Relaxed structures: Ni(001) on SrHfO3(001) (orthorhombic perovskite structure)

The metal film is strained to fit the substrate, and the learned potential PET-MAD placed it. DFT then relaxed the substrate's upper half and the film's two nearest planes, with the rest of the film rigid.

The substrate's slab alone (16 Hf, 48 O and 16 Sr atoms), relaxed in r2SCAN+rVV10:
80
Lattice="5.781 0 0 0 16.2785 0 0 0 28.2226" pbc="T T F"
O 3.882 4.115 5.5
O 3.882 8.093 5.5
O 3.882 12.255 5.5
O 3.882 16.233 5.5
O 0.201 2.034 6.038
O 0.201 10.174 6.038
Sr 2.749 2.035 6.189
Sr 2.749 10.174 6.189
Sr 2.731 6.104 6.349
Sr 2.731 14.244 6.349
Hf 5.54 0.048 6.476
Hf 5.539 4.021 6.476
O 0.145 6.104 6.472
Hf 5.54 8.187 6.476
Hf 5.539 12.161 6.476
O 0.145 14.243 6.472
O 1.655 0.17 7.608
O 1.655 3.899 7.608
O 1.655 8.309 7.608
O 1.655 12.039 7.608
O 4.643 0.25 8.194
O 4.643 3.819 8.194
O 4.643 8.389 8.194
O 4.643 11.959 8.194
O 3.046 6.104 8.876
O 3.046 14.244 8.876
Sr 0.161 2.034 9.342
Hf 2.835 4.086 9.261
Sr 5.63 6.104 9.323
Hf 2.835 8.123 9.261
Sr 0.161 10.174 9.342
Hf 2.835 12.225 9.261
Sr 5.63 14.243 9.323
Hf 2.835 16.262 9.261
O 2.79 2.035 9.632
O 2.79 10.174 9.632
O 1.257 4.371 10.546
O 1.257 7.838 10.546
O 1.257 12.51 10.546
O 1.257 15.977 10.546
O 4.138 4.354 10.942
O 4.138 7.855 10.942
O 4.138 12.493 10.942
O 4.138 15.994 10.942
O 5.692 2.035 11.835
O 5.692 10.174 11.835
Sr 3.054 2.035 12.122
Sr 2.739 6.104 12.148
Sr 3.054 10.174 12.122
Sr 2.739 14.244 12.148
Hf 5.729 4.083 12.213
Hf 5.729 8.126 12.213
Hf 5.729 12.222 12.213
Hf 5.729 16.265 12.213
O 0.154 6.104 12.589
O 0.154 14.244 12.589
O 1.761 0.246 13.274
O 1.761 3.824 13.274
O 1.761 8.386 13.274
O 1.761 11.963 13.274
O 4.559 0.173 13.871
O 4.559 3.896 13.871
O 4.559 8.313 13.871
O 4.559 12.035 13.871
Hf 2.656 0.048 14.992
Hf 2.656 4.021 14.993
O 3.042 6.104 14.992
Hf 2.656 8.188 14.992
Hf 2.656 12.161 14.993
O 3.042 14.244 14.992
Sr 5.629 6.104 15.121
Sr 5.629 14.244 15.121
Sr 5.644 2.035 15.298
Sr 5.644 10.174 15.298
O 3.095 2.035 15.433
O 3.095 10.174 15.433
O 1.001 4.117 15.972
O 1.001 8.092 15.972
O 1.001 12.256 15.972
O 1.001 16.231 15.972

The strained film alone (60 Ni atoms), relaxed in r2SCAN+rVV10:
60
Lattice="5.781 0 0 0 16.2785 0 0 0 28.2226" pbc="T T F"
Ni 4.285 0.813 18.32
Ni 0.816 1.898 18.32
Ni 3.129 2.983 18.32
Ni 5.441 4.069 18.32
Ni 1.973 5.154 18.32
Ni 4.285 6.239 18.32
Ni 0.816 7.324 18.32
Ni 3.129 8.41 18.32
Ni 5.441 9.495 18.32
Ni 1.973 10.58 18.32
Ni 4.285 11.665 18.32
Ni 0.816 12.751 18.32
Ni 3.129 13.836 18.32
Ni 5.441 14.921 18.32
Ni 1.973 16.006 18.32
Ni 0.238 0.27 19.944
Ni 2.55 1.355 19.944
Ni 4.863 2.441 19.944
Ni 1.394 3.526 19.944
Ni 3.707 4.611 19.944
Ni 0.238 5.696 19.944
Ni 2.55 6.782 19.944
Ni 4.863 7.867 19.944
Ni 1.394 8.952 19.944
Ni 3.707 10.037 19.944
Ni 0.238 11.123 19.944
Ni 2.55 12.208 19.944
Ni 4.863 13.293 19.944
Ni 1.394 14.378 19.944
Ni 3.707 15.463 19.944
Ni 4.284 0.812 21.67
Ni 0.815 1.897 21.67
Ni 3.127 2.982 21.67
Ni 5.44 4.067 21.67
Ni 1.971 5.153 21.67
Ni 4.284 6.238 21.67
Ni 0.815 7.323 21.67
Ni 3.127 8.408 21.67
Ni 5.44 9.494 21.67
Ni 1.971 10.579 21.67
Ni 4.284 11.664 21.67
Ni 0.815 12.749 21.67
Ni 3.127 13.835 21.67
Ni 5.44 14.92 21.67
Ni 1.971 16.005 21.67
Ni 0.237 0.269 23.403
Ni 2.549 1.354 23.403
Ni 4.862 2.439 23.403
Ni 1.393 3.525 23.403
Ni 3.705 4.61 23.403
Ni 0.237 5.695 23.403
Ni 2.549 6.78 23.403
Ni 4.862 7.866 23.403
Ni 1.393 8.951 23.403
Ni 3.705 10.036 23.403
Ni 0.237 11.121 23.403
Ni 2.549 12.207 23.403
Ni 4.862 13.292 23.403
Ni 1.393 14.377 23.403
Ni 3.705 15.462 23.403
